Relaxed structures from a DFT study of a Si vacancy near the interface of Si4O5N2 on Si(001)

They can include metastable forms and reference structures, such as a clean host or a free molecule. Learned potentials proposed many of the starting structures, and made any amorphous part.

A periodic cell (H6N22O54Si153, charge +2), relaxed in r2SCAN:
235
Lattice="11.5491 0 0 0 11.5491 0 -0.5436 -0.5228 28.8671" pbc="T T T"
O 10.594 6.788 0.337
O 0.405 11.275 0.282
O 3.311 11.325 0.317
O 5.06 6.049 0.536
Si 10.317 11.282 0.544
Si 4.519 7.57 0.614
Si 4.957 11.265 0.599
Si 5.25 3.348 0.727
Si 2.203 3.556 0.693
O 9.649 2.919 0.835
Si 2.236 7.633 1.019
Si 1.857 11.335 1.105
Si 9.143 7.162 1.172
O 5.509 8.081 1.806
Si 9.664 1.622 1.946
Si 5.591 5.309 1.94
Si 5.556 1.513 2.041
Si 1.935 5.555 2.026
Si 9.541 9.411 1.954
Si 1.892 1.809 2.231
Si 5.55 9.675 2.259
Si 1.845 9.443 2.41
Si 7.709 5.852 3.026
Si 7.633 1.772 3.233
Si 7.634 9.706 3.364
Si 11.457 1.837 3.463
Si 3.817 5.599 3.52
Si 11.354 9.456 3.501
Si 3.787 1.748 3.578
Si 0.235 5.613 3.616
Si 3.736 9.596 3.738
Si 7.699 3.833 4.505
Si 7.578 7.651 4.618
Si 7.624 -0.011 4.792
Si 11.403 11.431 4.807
Si 3.801 3.707 4.876
Si 11.443 3.709 4.871
Si 3.777 7.548 4.871
Si 11.403 7.553 4.851
Si 3.71 -0.06 5.029
Si 5.811 3.772 6.079
Si 9.469 3.759 6.13
Si 5.737 7.578 6.145
Si 9.435 7.563 6.13
Si 1.736 -0.098 6.237
Si 5.719 -0.085 6.203
Si 9.505 -0.076 6.183
Si 1.866 3.722 6.233
Si 1.832 7.546 6.203
Si 9.495 1.837 7.538
Si 5.728 1.852 7.506
Si 5.716 5.658 7.511
Si 9.463 5.665 7.532
Si 1.77 9.505 7.533
Si 5.692 9.51 7.519
Si 9.485 9.511 7.502
Si 1.776 1.805 7.591
Si 1.799 5.649 7.584
Si 3.725 9.509 8.848
Si -0.14 1.819 8.93
Si 3.768 1.813 8.857
Si 7.589 1.8 8.922
Si -0.151 5.659 8.918
Si 3.77 5.657 8.899
Si 7.579 5.656 8.94
Si -0.144 9.512 8.887
Si 7.586 9.515 8.906
Si 3.721 -0.125 10.234
Si 3.729 3.703 10.242
Si 3.711 7.62 10.242
Si -0.133 -0.126 10.286
Si 7.566 -0.125 10.301
Si -0.139 3.722 10.283
Si 7.559 3.71 10.268
Si -0.133 7.616 10.261
Si 7.57 7.607 10.274
Si 1.814 -0.137 11.649
Si 5.607 -0.134 11.645
Si 1.81 3.682 11.619
Si 5.635 3.705 11.622
Si 9.474 3.668 11.61
Si 1.79 7.583 11.639
Si 9.502 7.63 11.62
Si 5.625 7.678 11.609
Si 9.497 -0.127 11.666
Si 9.511 5.637 12.835
Si 5.562 5.712 12.847
Si 1.778 1.777 13.043
Si 5.588 1.778 13.011
Si 9.471 1.782 13.047
Si 1.785 5.609 12.95
Si 1.837 9.493 13.057
Si 5.643 9.547 13.101
Si 9.479 9.521 13.063
Si 7.544 5.786 14.036
Si -0.185 5.456 14.243
Si 3.713 5.687 14.307
Si -0.155 1.725 14.43
Si 7.506 1.736 14.376
Si 3.696 1.828 14.434
Si -0.123 9.444 14.391
Si 3.735 9.48 14.517
Si 7.584 9.643 14.508
Si 7.345 3.87 15.281
Si -0.108 7.382 15.524
Si 7.545 7.56 15.581
Si 3.623 3.821 15.75
Si -0.175 -0.214 15.81
Si 3.743 -0.086 15.817
Si -0.248 3.626 15.829
Si 3.742 7.491 15.866
Si 7.629 -0.001 16.06
Si 9.076 3.856 16.753
Si 5.638 4.456 16.796
Si 9.497 7.083 16.771
Si 5.786 6.812 16.934
Si 1.694 6.886 16.933
Si 1.753 0.185 17.032
H 1.746 1.684 17.054
Si 1.71 4.38 17.074
Si 5.581 -0.034 17.32
N 9.297 5.427 17.413
Si 9.68 -0.031 17.488
O 8.309 2.762 17.788
O 1.369 7.827 18.246
O 5.36 10.117 18.216
O 6.052 3.963 18.343
N 5.647 1.352 18.439
N 9.758 7.633 18.41
O 6.273 6.988 18.496
O 9.465 10.231 18.454
O 10.224 1.104 18.575
Si 6.904 2.605 18.616
O 1.961 3.724 18.568
Si 9.683 6.01 18.953
Si 1.832 -0.056 19.37
Si 9.367 8.933 19.413
O 11.1 5.447 19.501
N 3.55 -0.103 19.614
O 3.41 8.664 19.574
Si 4.419 9.94 19.557
Si 1.803 8.366 19.701
Si 4.525 1.325 19.794
Si 7.113 7.072 19.88
N 1.029 1.484 19.968
Si 1.896 3.042 20.044
N 7.781 8.671 20.015
Si 10.857 1.302 20.076
O 7.395 2.321 20.125
N 8.459 5.934 20.127
N 1.177 9.983 20.064
N 3.456 2.517 20.583
O 1.335 7.105 20.707
O 7.551 -0.299 20.825
O 10.35 9.002 20.754
O 5.399 9.711 20.824
O 10.136 2.474 20.947
Si 0.42 5.709 20.851
H 6.117 6.847 20.929
O 10.62 -0.023 20.97
O 1.292 4.294 21.001
Si 7.003 9.747 21.074
Si 7.023 1.184 21.246
Si -0.117 10.149 21.186
N 5.344 1.157 21.355
Si 8.977 5.647 21.73
H 2.881 0.47 22.076
Si 3.838 1.581 22.067
N 10.708 5.892 22.073
O 8.599 4.154 22.224
Si 9.212 2.666 22.284
O 7.956 1.651 22.484
O 8.054 6.673 22.589
O 7.302 9.265 22.614
O 0.501 10.21 22.7
Si 7.183 7.813 23.316
O 5.584 7.452 23.355
O 10.095 2.456 23.627
O 3.854 2.004 23.65
H 1.196 4.693 23.774
Si 10.876 6.115 23.773
H 6.985 4.411 24.241
Si 0.92 10.78 24.173
N 0.777 5.413 24.349
O 10.712 7.65 24.304
O 2.416 -0.143 24.381
O 3.129 8.098 24.355
O 9.565 5.45 24.496
O -0.067 0.445 24.561
Si 4.628 7.537 24.652
Si 3.486 0.976 24.889
Si 10.456 1.607 24.936
N 7.776 7.722 24.937
N 7.001 4.952 25.095
N 0.778 9.435 25.233
O 4.474 6.038 25.31
Si 8.296 6.053 25.306
O 4.833 0.214 25.384
Si 10.832 8.682 25.549
Si 2.119 8.469 25.586
O 9.736 9.863 25.611
O 9.199 0.928 25.726
N 5.321 8.624 25.799
O -0.419 2.669 25.976
Si 1.244 5.529 25.989
Si 7.007 8.798 26.049
N 7.236 10.524 26.05
O 2.93 1.884 26.122
Si 5.609 5.14 26.057
O 1.709 7.047 26.272
Si 8.846 11.005 26.334
O 2.329 4.413 26.428
Si 5.864 -0.118 26.6
N 4.98 3.643 26.64
O 2.891 9.351 26.687
Si 3.313 3.239 26.953
N -0.125 5.222 27.04
N 8.734 6.067 26.973
O 10.743 7.873 26.983
Si 4.404 9.107 27.15
O 6.42 1.278 27.213
Si -0.458 3.572 27.297
O 6.15 5.978 27.354
Si 10.292 6.408 27.559
O 7.366 8.312 27.579
Si 6.029 2.77 27.71
O 7.53 3.468 27.843
O 9.134 -0.485 27.943
N 5.059 10.536 27.852
Si 7.461 6.716 27.952
O 4.373 7.897 28.195
Si 9.001 3.177 28.337
O 0.468 2.906 28.431
H 1 7.28 28.596
N 3.162 2.969 28.683

A periodic cell (H6N22O54Si153, charge +2), relaxed in r2SCAN:
235
Lattice="11.5491 0 0 0 11.5491 0 -0.5436 -0.5228 28.8671" pbc="T T T"
O 10.944 7.114 0.104
O 0.472 11.266 0.301
Si 10.382 11.219 0.374
O 3.338 11.348 0.372
O 5.003 6.023 0.576
Si 4.524 7.571 0.644
Si 2.092 3.595 0.749
Si 4.982 11.262 0.672
O 9.723 1.068 0.933
Si 5.07 3.264 0.86
Si 2.24 7.676 1.012
Si 9.572 6.969 1.061
Si 1.879 11.35 1.158
Si 8.748 4.56 1.315
O 5.515 8.048 1.844
Si 9.607 9.363 1.928
Si 5.299 5.235 2.031
Si 1.776 5.616 2.019
Si 9.46 2.206 2.103
Si 5.444 1.469 2.188
Si 1.768 1.836 2.27
Si 5.564 9.64 2.298
Si 1.846 9.454 2.448
Si 7.37 5.447 3.169
Si 7.667 9.592 3.341
Si 7.486 1.766 3.377
Si 11.471 5.701 3.441
Si 11.334 1.95 3.52
Si 11.344 9.492 3.528
Si 3.579 5.611 3.568
Si 3.64 1.744 3.658
Si 3.729 9.588 3.771
Si 7.548 7.505 4.557
Si 11.312 -0.062 4.807
Si 7.42 3.689 4.76
Si 7.575 11.433 4.801
Si 3.643 3.713 4.934
Si 11.322 3.833 4.873
Si 3.693 7.548 4.91
Si 11.343 7.575 4.851
Si 3.618 -0.083 5.078
Si 5.695 7.509 6.124
Si 9.373 7.515 6.12
Si 9.436 -0.105 6.209
Si 5.59 3.704 6.245
Si 9.358 3.74 6.172
Si 1.746 7.547 6.23
Si 5.651 11.414 6.214
Si 1.633 -0.105 6.26
Si 1.712 3.743 6.269
Si 5.619 9.451 7.511
Si 9.403 9.469 7.504
Si 1.675 1.804 7.607
Si 5.608 1.767 7.583
Si 9.418 1.812 7.565
Si 5.615 5.643 7.57
Si 9.386 5.645 7.561
Si 1.717 5.657 7.622
Si 1.67 9.498 7.556
Si 3.654 1.758 8.903
Si 7.51 1.769 8.946
Si 3.681 5.65 8.946
Si 3.646 9.477 8.85
Si 7.51 9.487 8.91
Si 11.314 9.479 8.91
Si 11.325 1.784 8.96
Si 7.505 5.64 8.967
Si 11.318 5.641 8.95
Si 3.637 -0.17 10.262
Si 7.496 -0.157 10.314
Si 11.338 -0.16 10.31
Si 3.658 3.675 10.26
Si 7.492 3.687 10.283
Si 11.342 3.697 10.303
Si 3.627 7.609 10.272
Si 7.498 7.59 10.292
Si 11.34 7.593 10.291
Si 9.408 3.641 11.627
Si 1.745 3.653 11.637
Si 5.572 3.68 11.633
Si 9.43 7.609 11.644
Si 5.556 7.663 11.623
Si 1.738 -0.179 11.674
Si 5.539 -0.163 11.655
Si 9.424 -0.159 11.685
Si 1.715 7.564 11.669
Si 9.445 5.612 12.849
Si 5.504 5.691 12.849
Si 5.535 1.753 13.017
Si 1.726 5.583 12.963
Si 1.722 1.746 13.056
Si 9.412 1.755 13.06
Si 1.773 9.466 13.088
Si 5.586 9.527 13.117
Si 9.417 9.496 13.085
Si 7.482 5.766 14.052
Si -0.243 5.43 14.249
Si 3.666 5.663 14.31
Si -0.21 1.697 14.441
Si 7.452 1.711 14.387
Si 3.65 1.801 14.438
Si -0.182 9.419 14.411
Si 3.685 9.456 14.533
Si 7.526 9.622 14.524
Si 7.292 3.845 15.289
Si -0.156 7.354 15.527
Si 7.493 7.543 15.596
Si 3.589 3.796 15.747
Si -0.21 -0.24 15.824
Si 3.718 -0.107 15.823
Si -0.291 3.603 15.833
Si 3.707 7.464 15.871
Si 7.599 -0.023 16.069
Si 9.036 3.841 16.748
Si 5.597 4.433 16.814
Si 9.454 7.072 16.773
Si 1.659 6.857 16.918
Si 1.731 0.177 17.023
H 1.708 1.675 17.03
Si 5.747 6.789 16.96
Si 1.68 4.352 17.062
Si 5.562 -0.056 17.325
N 9.239 5.415 17.405
Si 9.659 -0.05 17.501
O 8.284 2.744 17.787
O 1.352 7.817 18.221
O 5.346 10.095 18.223
N 5.637 1.327 18.447
O 6.022 3.938 18.358
N 9.736 7.612 18.417
O 1.967 3.686 18.545
O 6.238 6.972 18.522
O 9.447 10.215 18.472
O 10.211 1.092 18.578
Si 6.885 2.585 18.623
Si 9.655 5.984 18.94
Si 1.831 -0.069 19.353
O 11.091 5.407 19.434
Si 9.363 8.914 19.428
N 3.543 -0.124 19.633
O 3.401 8.641 19.571
Si 4.411 9.918 19.565
Si 1.791 8.351 19.672
Si 4.525 1.3 19.805
Si 7.098 7.051 19.895
N 1.031 1.467 19.96
Si 1.907 3.018 20.027
N 7.779 8.644 20.036
N 1.164 9.967 20.018
Si 10.857 1.295 20.072
O 7.39 2.306 20.129
N 8.441 5.902 20.127
N 3.47 2.511 20.582
O 1.327 7.076 20.668
O 7.547 -0.318 20.831
Si 0.415 5.673 20.777
O 10.359 8.997 20.763
O 5.394 9.686 20.832
O 10.139 2.474 20.938
O 10.619 -0.03 20.968
O 1.306 4.283 20.958
H 6.121 6.824 20.962
Si 6.998 9.729 21.085
Si -0.099 10.151 21.167
Si 7.034 1.169 21.253
N 5.351 1.138 21.363
Si 8.979 5.622 21.721
N 10.719 5.846 21.997
H 2.86 0.535 22.112
Si 3.864 1.603 22.081
Si 9.234 2.657 22.291
O 8.605 4.143 22.257
O 7.982 1.634 22.484
O 8.102 6.668 22.609
O 7.303 9.259 22.627
O 0.616 10.264 22.639
Si 7.243 7.815 23.349
O 5.66 7.396 23.43
H 1.654 5.558 23.544
O 10.148 2.462 23.612
O 3.964 2.014 23.669
Si 10.932 6.201 23.654
O 10.753 7.792 23.939
Si 1.075 10.823 24.105
N 0.916 5.609 24.237
H 6.989 4.417 24.307
O 2.588 -0.156 24.389
O 3.256 8.113 24.375
O 0.115 0.507 24.489
O 9.695 5.552 24.502
Si 4.729 7.522 24.738
Si 3.635 0.982 24.915
Si 10.592 1.621 24.899
N 7.85 7.746 24.964
N 0.892 9.446 25.123
N 7.067 4.951 25.164
Si 10.889 8.748 25.239
O 9.789 9.921 25.22
Si 8.37 6.068 25.307
O 4.536 6.02 25.417
O 4.994 0.307 25.482
Si 2.246 8.556 25.584
O 9.361 0.921 25.692
O -0.224 2.677 25.904
Si 1.345 5.707 25.873
N 5.411 8.621 25.875
O 3.032 1.884 26.14
Si 7.095 8.82 26.113
N 7.325 10.563 26.1
Si 5.701 5.146 26.184
Si 8.987 10.965 26.178
O 1.98 7.096 26.318
O 2.074 4.204 26.486
O 10.829 7.872 26.611
Si 6.011 -0.014 26.73
O 2.996 9.47 26.669
N -0.013 5.313 26.826
N 5.038 3.695 26.855
N 8.829 6.07 26.946
Si 0.356 3.681 26.967
Si 3.393 3.179 27.051
Si 4.486 9.163 27.203
Si 10.409 6.481 27.348
O 6.532 1.397 27.393
O 6.259 6.008 27.449
O 7.485 8.308 27.629
O 9.451 10.661 27.687
N 5.148 10.586 27.929
Si 7.621 6.706 27.994
Si 6.089 2.836 28.067
O 4.37 7.94 28.238
O 0.395 3.034 28.417
H 1.121 7.422 28.551
N 3.049 2.921 28.727
O 7.39 3.607 28.741

A periodic cell (H6N22O54Si153, charge +2), relaxed in r2SCAN:
235
Lattice="11.5491 0 0 0 11.5491 0 -0.5436 -0.5228 28.8671" pbc="T T T"
O 10.918 7.437 0.031
O 3.297 11.329 0.362
O 0.374 11.391 0.363
O 4.986 6.003 0.571
Si 4.529 7.56 0.63
Si 10.28 11.471 0.559
Si 2.084 3.553 0.738
Si 4.944 11.251 0.67
Si 5.05 3.234 0.853
Si 9.543 7.239 0.928
Si 2.246 7.662 1.015
Si 1.838 11.367 1.157
O 9.724 5.615 1.336
Si 8.675 4.32 1.385
O 5.537 8.03 1.816
Si 9.488 1.952 1.945
Si 5.256 5.197 2.022
Si 1.787 5.582 1.991
Si 9.573 9.444 2.009
Si 5.457 1.438 2.18
Si 1.788 1.822 2.296
Si 5.548 9.618 2.292
Si 1.813 9.447 2.423
Si 7.31 5.304 3.202
Si 7.541 1.624 3.341
Si 7.627 9.536 3.391
Si 11.31 1.851 3.476
Si 0.178 5.599 3.641
Si 3.565 5.582 3.593
Si 11.344 9.46 3.555
Si 3.667 1.716 3.668
Si 3.703 9.558 3.751
Si 7.546 7.414 4.555
Si 7.428 3.551 4.762
Si 7.557 11.36 4.84
Si 11.332 11.438 4.834
Si 11.342 3.686 4.909
Si 3.689 7.527 4.914
Si 11.358 7.54 4.885
Si 3.662 3.671 4.951
Si 3.623 11.427 5.077
Si 5.692 7.454 6.126
Si 9.367 7.457 6.127
Si 9.357 3.681 6.185
Si 5.64 11.367 6.24
Si 9.441 11.396 6.221
Si 5.605 3.634 6.259
Si 1.735 3.671 6.297
Si 1.759 7.513 6.259
Si 1.649 11.408 6.279
Si 5.627 9.397 7.522
Si 9.413 9.419 7.51
Si 1.696 1.747 7.644
Si 5.604 1.713 7.611
Si 9.424 1.758 7.581
Si 1.729 5.606 7.632
Si 5.629 5.588 7.572
Si 9.396 5.592 7.569
Si 1.688 9.463 7.579
Si 3.663 1.716 8.94
Si 3.658 9.437 8.867
Si 7.519 9.447 8.917
Si 11.323 9.441 8.918
Si 7.513 1.731 8.959
Si 11.331 1.746 8.976
Si 3.691 5.604 8.951
Si 7.51 5.602 8.973
Si 11.328 5.6 8.957
Si 3.672 3.641 10.279
Si 7.502 3.651 10.291
Si 11.353 3.66 10.313
Si 3.642 7.566 10.28
Si 7.511 7.553 10.3
Si 11.352 7.556 10.298
Si 3.65 11.334 10.284
Si 7.506 11.354 10.323
Si 11.344 11.35 10.32
Si 1.754 3.627 11.646
Si 9.415 3.617 11.633
Si 5.583 3.656 11.645
Si 5.567 7.635 11.628
Si 9.44 7.581 11.649
Si 1.746 -0.211 11.683
Si 5.551 -0.191 11.668
Si 9.432 -0.185 11.694
Si 1.727 7.531 11.673
Si 9.458 5.587 12.854
Si 5.519 5.668 12.857
Si 5.549 1.728 13.023
Si 1.737 5.556 12.972
Si 1.731 1.72 13.06
Si 9.423 1.732 13.064
Si 1.783 9.437 13.092
Si 5.599 9.501 13.123
Si 9.428 9.47 13.091
Si 7.495 5.752 14.054
Si -0.234 5.412 14.254
Si 3.676 5.646 14.314
Si -0.201 1.683 14.443
Si 7.462 1.699 14.39
Si 3.66 1.785 14.438
Si -0.172 9.4 14.412
Si 3.695 9.439 14.535
Si 7.537 9.607 14.528
Si 7.305 3.833 15.291
Si -0.145 7.339 15.529
Si 7.503 7.529 15.597
Si 3.597 3.781 15.749
Si -0.198 -0.254 15.82
Si 3.729 -0.12 15.823
Si -0.282 3.588 15.838
Si 3.714 7.45 15.871
Si 7.611 -0.033 16.069
Si 9.047 3.835 16.75
Si 5.604 4.426 16.809
Si 9.463 7.064 16.77
Si 1.668 6.848 16.919
Si 1.74 0.173 17.019
H 1.721 1.671 17.02
Si 5.752 6.78 16.954
Si 1.687 4.346 17.059
Si 5.573 -0.057 17.322
N 9.25 5.409 17.408
Si 9.669 -0.051 17.489
O 8.292 2.739 17.789
O 1.361 7.809 18.224
O 5.351 10.097 18.223
N 5.646 1.328 18.444
O 6.028 3.941 18.356
N 9.743 7.613 18.412
O 1.969 3.693 18.547
O 6.238 6.972 18.517
O 9.46 10.219 18.467
O 10.225 1.098 18.558
Si 6.891 2.589 18.619
Si 9.659 5.987 18.941
Si 1.835 -0.06 19.348
O 11.091 5.412 19.446
Si 9.369 8.918 19.419
N 3.547 -0.115 19.631
O 3.405 8.649 19.573
Si 4.413 9.926 19.562
Si 1.796 8.357 19.671
Si 4.531 1.308 19.798
Si 7.099 7.062 19.886
N 1.036 1.475 19.957
Si 1.908 3.028 20.027
N 7.782 8.656 20.021
N 1.167 9.974 20.012
Si 10.86 1.306 20.055
O 7.392 2.326 20.13
N 8.441 5.914 20.125
N 3.475 2.524 20.573
O 1.335 7.086 20.676
O 7.552 -0.3 20.812
Si 0.418 5.686 20.785
O 10.361 9.005 20.757
O 5.398 9.699 20.828
O 10.611 -0.019 20.947
O 10.141 2.487 20.919
O 1.302 4.291 20.962
H 6.124 6.843 20.956
Si 7.004 9.748 21.064
Si 7.039 1.184 21.247
Si -0.102 10.166 21.151
N 5.357 1.15 21.358
Si 8.981 5.644 21.717
N 10.718 5.899 21.998
H 2.869 0.555 22.109
Si 3.872 1.623 22.071
Si 9.242 2.673 22.274
O 8.622 4.162 22.253
O 7.991 1.649 22.476
O 8.089 6.678 22.605
O 7.312 9.284 22.608
O 0.611 10.305 22.624
Si 7.235 7.842 23.325
O 5.65 7.431 23.41
O 10.162 2.482 23.592
H 1.663 5.869 23.611
Si 10.907 6.317 23.643
O 3.973 2.045 23.657
O 10.664 7.919 23.889
Si 1.072 10.859 24.088
H 6.982 4.465 24.287
N 0.892 5.764 24.264
O 2.577 -0.111 24.373
O 3.241 8.127 24.364
O 0.09 0.517 24.503
O 9.702 5.626 24.499
Si 4.722 7.55 24.72
Si 3.623 1.023 24.9
Si 10.588 1.658 24.894
N 7.842 7.796 24.939
N 0.893 9.474 25.094
N 7.065 4.989 25.15
Si 10.878 8.816 25.228
Si 8.361 6.117 25.288
O 4.534 6.046 25.396
O 4.965 0.337 25.489
O 9.805 9.987 25.464
Si 2.239 8.58 25.578
O 9.344 0.999 25.7
O -0.216 2.725 25.881
Si 1.314 5.77 25.907
N 5.402 8.656 25.855
O 3.012 1.934 26.112
Si 7.087 8.884 26.071
N 7.306 10.622 26.097
Si 5.695 5.175 26.168
Si 8.942 -0.459 26.295
O 2.011 7.13 26.35
O 2.058 4.248 26.497
O 10.893 7.854 26.522
Si 5.976 0.01 26.736
O 2.992 9.502 26.652
N 5.029 3.728 26.856
N -0.027 5.339 26.876
N 8.816 6.122 26.926
Si 3.379 3.212 27.041
Si 0.353 3.705 26.973
Si 4.475 9.173 27.193
Si 10.394 6.542 27.319
O 6.51 1.416 27.395
O 6.242 6.047 27.432
O 7.475 8.378 27.586
O 9.23 -0.491 27.892
Si 7.594 6.778 27.949
N 5.126 10.596 27.932
Si 6.067 2.854 28.066
O 4.348 7.939 28.219
O 0.387 3.017 28.408
H 1.15 7.341 28.538
N 3.036 2.901 28.711
O 7.379 3.604 28.751

A periodic cell (H6N22O54Si153, charge +1, net moment 1 μB), relaxed in r2SCAN:
235
Lattice="11.5491 0 0 0 11.5491 0 -0.5436 -0.5228 28.8671" pbc="T T T"
O 10.683 7.039 0.312
O 0.399 11.268 0.289
O 3.303 11.317 0.322
O 5.067 6.053 0.536
Si 10.303 11.282 0.516
Si 4.522 7.573 0.623
Si 4.95 11.267 0.6
Si 5.249 3.341 0.716
Si 2.185 3.56 0.666
O 9.605 2.99 0.926
Si 2.24 7.644 1.015
Si 9.184 7.065 1.142
Si 1.846 11.337 1.107
O 5.517 8.085 1.811
Si 9.641 1.653 1.9
Si 5.581 5.297 1.936
Si 9.521 9.373 1.932
Si 5.544 1.515 2.045
Si 1.924 5.559 2.006
Si 1.875 1.818 2.221
Si 5.549 9.678 2.262
Si 1.831 9.445 2.412
Si 7.689 5.837 3.042
Si 7.627 1.753 3.229
Si 11.431 1.816 3.444
Si 7.636 9.697 3.362
Si 3.801 5.603 3.514
Si 11.329 9.451 3.485
Si 3.769 1.748 3.57
Si 0.233 5.61 3.603
Si 3.726 9.598 3.733
Si 7.677 3.821 4.5
Si 7.563 7.646 4.621
Si 7.611 -0.02 4.79
Si 11.428 3.696 4.848
Si 11.394 7.554 4.841
Si 11.394 11.423 4.798
Si 3.787 3.707 4.868
Si 3.766 7.55 4.869
Si 3.698 -0.058 5.025
Si 5.796 3.768 6.075
Si 9.456 3.758 6.118
Si 5.724 7.58 6.147
Si 9.426 7.561 6.125
Si 1.723 -0.101 6.232
Si 5.708 -0.086 6.2
Si 9.497 -0.077 6.177
Si 1.846 3.721 6.218
Si 1.819 7.55 6.197
Si 9.488 1.838 7.53
Si 5.715 1.851 7.504
Si 5.705 5.656 7.507
Si 9.456 5.662 7.524
Si 1.763 9.506 7.531
Si 5.678 9.511 7.52
Si 9.477 9.511 7.497
Si 1.765 1.805 7.583
Si 1.79 5.648 7.575
Si 3.713 9.514 8.849
Si -0.149 1.821 8.925
Si 3.755 1.814 8.854
Si 7.58 1.803 8.915
Si -0.159 5.661 8.912
Si 3.758 5.658 8.893
Si 7.57 5.658 8.933
Si -0.153 9.515 8.884
Si 7.578 9.518 8.901
Si 3.712 -0.121 10.234
Si 3.722 3.706 10.239
Si 3.703 7.622 10.238
Si -0.14 -0.123 10.283
Si 7.559 -0.121 10.296
Si -0.144 3.725 10.279
Si 7.553 3.713 10.264
Si -0.139 7.618 10.257
Si 7.564 7.609 10.268
Si 1.807 -0.131 11.649
Si 5.6 -0.127 11.642
Si 1.804 3.688 11.617
Si 5.628 3.711 11.619
Si 9.468 3.674 11.607
Si 1.783 7.588 11.637
Si 9.496 7.635 11.616
Si 5.617 7.683 11.604
Si 9.491 -0.121 11.663
Si 9.508 5.643 12.833
Si 5.558 5.719 12.844
Si 1.78 5.615 12.949
Si 1.773 1.784 13.042
Si 5.584 1.785 13.01
Si 9.467 1.789 13.046
Si 1.832 9.499 13.055
Si 9.475 9.527 13.06
Si 5.639 9.554 13.097
Si 7.54 5.796 14.034
Si -0.189 5.467 14.243
Si 3.71 5.697 14.306
Si -0.16 1.734 14.43
Si 7.502 1.747 14.375
Si 3.692 1.837 14.433
Si -0.127 9.452 14.388
Si 3.732 9.488 14.515
Si 7.58 9.651 14.505
Si 7.344 3.881 15.28
Si -0.11 7.393 15.525
Si 7.544 7.57 15.579
Si 3.621 3.832 15.748
Si -0.177 -0.207 15.809
Si 3.739 -0.078 15.817
Si -0.249 3.637 15.829
Si 3.741 7.501 15.867
Si 7.627 0.008 16.058
Si 9.076 3.873 16.751
Si 5.636 4.467 16.795
Si 9.496 7.099 16.774
Si 5.788 6.823 16.936
Si 1.691 6.903 16.937
Si 1.75 0.189 17.035
H 1.743 1.689 17.055
Si 1.709 4.393 17.073
Si 5.579 -0.024 17.317
N 9.297 5.442 17.413
Si 9.681 -0.017 17.485
O 8.306 2.776 17.78
O 1.367 7.851 18.246
O 5.357 10.128 18.215
O 6.05 3.973 18.342
N 5.647 1.363 18.433
N 9.76 7.649 18.413
O 6.282 6.997 18.495
O 9.467 10.248 18.457
O 10.229 1.131 18.556
Si 6.904 2.615 18.612
O 1.967 3.731 18.562
Si 9.687 6.025 18.956
Si 1.832 -0.043 19.377
Si 9.37 8.951 19.419
O 11.11 5.463 19.491
N 3.551 -0.089 19.614
O 3.406 8.68 19.574
Si 4.419 9.954 19.558
Si 1.798 8.383 19.707
Si 4.529 1.338 19.794
Si 7.119 7.082 19.883
N 1.03 1.498 19.965
Si 1.903 3.054 20.042
N 7.783 8.683 20.016
Si 10.855 1.328 20.063
O 7.403 2.327 20.116
N 8.465 5.943 20.128
N 1.176 10 20.079
N 3.463 2.532 20.579
O 1.337 7.117 20.704
O 7.552 -0.29 20.823
Si 0.422 5.718 20.85
O 10.351 9.024 20.76
O 5.4 9.722 20.823
O 10.596 -0.004 20.933
O 10.142 2.499 20.94
H 6.117 6.854 20.925
O 1.299 4.306 20.992
Si 7.005 9.757 21.08
Si 7.034 1.197 21.244
Si -0.126 10.185 21.194
N 5.354 1.174 21.349
Si 8.981 5.66 21.737
H 2.892 0.493 22.074
Si 3.852 1.602 22.07
N 10.715 5.892 22.065
O 8.599 4.165 22.223
Si 9.228 2.683 22.293
O 7.971 1.664 22.477
O 8.058 6.699 22.574
O 7.303 9.278 22.617
O 0.473 10.313 22.706
Si 7.187 7.825 23.327
O 5.59 7.464 23.354
O 3.882 2.026 23.647
O 10.117 2.471 23.624
H 1.155 4.641 23.809
Si 10.892 6.122 23.768
O 10.742 7.673 24.245
Si 0.919 10.853 24.192
H 7.027 4.386 24.274
O 3.141 8.106 24.34
O 2.431 -0.104 24.363
N 0.779 5.406 24.353
O 9.566 5.479 24.478
O -0.026 0.531 24.642
Si 4.633 7.535 24.655
Si 3.503 1.002 24.892
N 7.779 7.732 24.942
Si 10.428 1.658 24.982
N 7.018 4.965 25.102
N 0.791 9.47 25.197
O 4.49 6.035 25.304
Si 8.309 6.066 25.316
O 4.839 0.224 25.385
Si 10.839 8.721 25.482
O 9.728 9.887 25.507
Si 2.119 8.486 25.561
O 9.149 0.912 25.652
N 5.319 8.616 25.809
Si 1.238 5.531 26.005
N 7.225 10.517 26.049
O 2.938 1.912 26.113
O 10.973 2.742 26.055
Si 5.625 5.14 26.066
Si 7.002 8.796 26.067
O 1.705 7.065 26.235
Si 8.842 11.002 26.288
O 2.358 4.445 26.43
Si 5.868 -0.11 26.609
N 4.999 3.649 26.655
O 2.889 9.364 26.668
O 10.762 7.938 26.916
Si 3.328 3.261 26.956
N 8.767 6.112 26.969
N -0.114 5.267 27.059
Si 4.394 9.111 27.15
O 6.415 1.279 27.224
O 6.164 6.001 27.348
Si 10.944 3.643 27.403
Si 10.33 6.49 27.538
O 7.367 8.315 27.597
Si 6.08 2.786 27.727
O 7.534 3.491 27.875
N 5.051 10.538 27.854
O 9.172 11.003 27.886
Si 7.483 6.714 27.958
O 4.349 7.906 28.201
O 0.459 2.939 28.418
H 1.057 7.307 28.569
N 3.16 2.971 28.681
Si 8.929 3.655 28.691
